Relaxed crystal structures

BSeS (Aea2), relaxed in r2SCAN:
{"group": "Aea2", "cell": {"a": 5.856, "b": 13.356, "c": 5.502}, "sites": [["B", "8b", 0.9105, 0.1935, 0], ["S", "8b", 0.8978, 0.1966, 0.3704], ["Se", "8b", 0.0934, 0.0777, 0.8706]]}

BeSiS (Pnma), relaxed in r2SCAN:
{"group": "Pnma", "cell": {"a": 10.872, "b": 3.604, "c": 5.059}, "sites": [["Be", "4c", 0.1704, 0.25, 0.0781], ["Si", "4c", 0.011, 0.25, 0.3567], ["S", "4c", 0.1763, 0.75, 0.8396]]}
